Relaxed crystal structures

LiMn3O4 (Cmmm), relaxed in r2SCAN+U:
{"group": "Cmmm", "cell": {"a": 6.041, "b": 8.845, "c": 3.017}, "sites": [["Li", "2a", 0, 0, 0], ["Mn", "2b", 0.5, 0, 0], ["Mn", "4f", 0.25, 0.25, 0.5], ["O", "4h", 0.2692, 0, 0.5], ["O", "4i", 0, 0.2437, 0]]}

KLiMn2Si4O12 (C2), relaxed in r2SCAN+U:
{"group": "C2", "cell": {"a": 5.238, "b": 9.034, "c": 10.172, "beta": 98.41}, "sites": [["K", "2a", 0, 0, 0], ["Mn", "2b", 0, 0.4913, 0.5], ["Li", "2b", 0, 0.1527, 0.5], ["Mn", "2b", 0, 0.8434, 0.5], ["Si", "4c", 0.0634, 0.3319, 0.2249], ["Si", "4c", 0.0632, 0.6689, 0.2263], ["O", "4c", 0.1611, -0.0133, 0.4088], ["O", "4c", 0.0473, 0.5007, 0.1653], ["O", "4c", 0.1162, 0.326, 0.382], ["O", "4c", 0.1085, 0.6717, 0.3851], ["O", "4c", 0.2956, 0.2504, 0.1597], ["O", "4c", 0.2949, 0.75, 0.1611]]}

Mn3O5 (P-1), relaxed in r2SCAN+U:
{"group": "P-1", "cell": {"a": 4.896, "b": 7.545, "c": 6.444, "alpha": 75.24, "beta": 61.48, "gamma": 109.34}, "sites": [["Mn", "2i", 0.5974, 0.1945, -0.0054], ["Mn", "2i", 0.1897, 0.3905, 0.0087], ["Mn", "2i", 0.6308, 0.8204, 0.4379], ["O", "2i", 0.1857, 0.9166, 0.2136], ["O", "2i", 0.7357, 0.1346, 0.2296], ["O", "2i", 0.5564, 0.7069, 0.1996], ["O", "2i", 0.3738, 0.3199, 0.2015], ["O", "2i", -0.0477, 0.5197, 0.2044]]}
